Relaxed crystal structures

BiSbTe3 (C2/m), relaxed in r2SCAN+rVV10:
{"group": "C2/m", "cell": {"a": 15.116, "b": 4.325, "c": 10.61, "beta": 96.66}, "sites": [["Sb", "4i", 0.1139, 0, 0.4538], ["Bi", "4i", 0.3056, 0, 0.8633], ["Te", "4i", 0.1192, 0, 0.9526], ["Te", "4i", 0.277, 0, 0.3457], ["Te", "4i", 0.4729, 0, 0.7048]]}

SbAsTe3 (Pnma), relaxed in r2SCAN+rVV10:
{"group": "Pnma", "cell": {"a": 10.208, "b": 4.133, "c": 14.999}, "sites": [["Sb", "4c", 0.0382, 0.25, 0.1331], ["As", "4c", 0.1446, 0.25, 0.5488], ["Te", "4c", 0.0081, 0.25, 0.3818], ["Te", "4c", 0.173, 0.25, 0.9683], ["Te", "4c", 0.2939, 0.25, 0.7107]]}
